Relaxed crystal structures

LaS2 (Pnma), relaxed in r2SCAN:
{"group": "Pnma", "cell": {"a": 8.183, "b": 16.423, "c": 4.165}, "sites": [["La", "8d", 0.13, 0.1117, 0.216], ["S", "4c", 0.0995, 0.25, 0.6592], ["S", "4c", 0.3939, 0.25, 0.143], ["S", "8d", 0.1255, 0.5672, 0.2378]]}

La4Se7S (P1), relaxed in r2SCAN:
{"group": "P1", "cell": {"a": 4.261, "b": 8.528, "c": 8.567, "alpha": 89.77, "beta": 89.98, "gamma": 89.95}, "sites": [["La", "1a", 0, 0, 0], ["La", "1a", 0.0534, 0.5001, 0.99], ["La", "1a", 0.4918, 0.2507, 0.5529], ["La", "1a", 0.5672, 0.7399, 0.553], ["Se", "1a", 0.0194, 0.9989, 0.6408], ["Se", "1a", 0.1094, 0.7549, 0.2772], ["Se", "1a", 0.4579, 0.988, 0.2739], ["Se", "1a", 0.5199, 0.2482, 0.9087], ["Se", "1a", 0.5376, 0.7469, 0.9085], ["Se", "1a", 0.6032, 0.4895, 0.271], ["Se", "1a", 0.9518, 0.2587, 0.2777], ["S", "1a", 0.0411, 0.4995, 0.6399]]}

CsLa2Ti2NbO10 (P4mm), relaxed in r2SCAN:
{"group": "P4mm", "cell": {"a": 3.864, "c": 15.511}, "sites": [["Cs", "1a", 0, 0, 0], ["La", "1a", 0, 0, 0.3357], ["La", "1a", 0, 0, 0.6172], ["Ti", "1b", 0.5, 0.5, 0.2032], ["Ti", "1b", 0.5, 0.5, 0.4867], ["Nb", "1b", 0.5, 0.5, 0.7686], ["O", "1b", 0.5, 0.5, 0.0949], ["O", "1b", 0.5, 0.5, 0.3673], ["O", "1b", 0.5, 0.5, 0.6168], ["O", "1b", 0.5, 0.5, 0.8818], ["O", "2c", 0.5, 0, 0.2388], ["O", "2c", 0.5, 0, 0.4963], ["O", "2c", 0.5, 0, 0.7373]]}

RbLa2Ti2TaO10 (P4mm), relaxed in r2SCAN:
{"group": "P4mm", "cell": {"a": 3.849, "c": 15.349}, "sites": [["Rb", "1a", 0, 0, 0], ["La", "1a", 0, 0, 0.3339], ["La", "1a", 0, 0, 0.6207], ["Ti", "1b", 0.5, 0.5, 0.1988], ["Ti", "1b", 0.5, 0.5, 0.4884], ["Ta", "1b", 0.5, 0.5, 0.7742], ["O", "1b", 0.5, 0.5, 0.0896], ["O", "1b", 0.5, 0.5, 0.3679], ["O", "1b", 0.5, 0.5, 0.6212], ["O", "1b", 0.5, 0.5, 0.8896], ["O", "2c", 0.5, 0, 0.2361], ["O", "2c", 0.5, 0, 0.499], ["O", "2c", 0.5, 0, 0.743]]}

RbLa2Ti2NbO10 (P4mm), relaxed in r2SCAN:
{"group": "P4mm", "cell": {"a": 3.85, "c": 15.32}, "sites": [["Rb", "1a", 0, 0, 0], ["La", "1a", 0, 0, 0.3294], ["La", "1a", 0, 0, 0.6155], ["Ti", "1b", 0.5, 0.5, 0.1942], ["Ti", "1b", 0.5, 0.5, 0.4827], ["Nb", "1b", 0.5, 0.5, 0.77], ["O", "1b", 0.5, 0.5, 0.0845], ["O", "1b", 0.5, 0.5, 0.3615], ["O", "1b", 0.5, 0.5, 0.6146], ["O", "1b", 0.5, 0.5, 0.8845], ["O", "2c", 0.5, 0, 0.2306], ["O", "2c", 0.5, 0, 0.4924], ["O", "2c", 0.5, 0, 0.7374]]}
